Relaxed crystal structures

PtSe2 (Fd-3m), relaxed in r2SCAN:
{"group": "Fd-3m", "origin": 2, "cell": {"a": 10.468}, "sites": [["Pt", "16d", 0.5, 0.5, 0.5], ["Se", "32e", 0.2603, 0.2603, 0.2603]]}

PtGeSe (Pmn21), relaxed in r2SCAN:
{"group": "Pmn2_1", "cell": {"a": 3.803, "b": 5.009, "c": 6.043}, "sites": [["Pt", "2a", 0, 0.2633, 0.002], ["Ge", "2a", 0, 0.4589, 0.3744], ["Se", "2a", 0, 0.0586, 0.618]]}
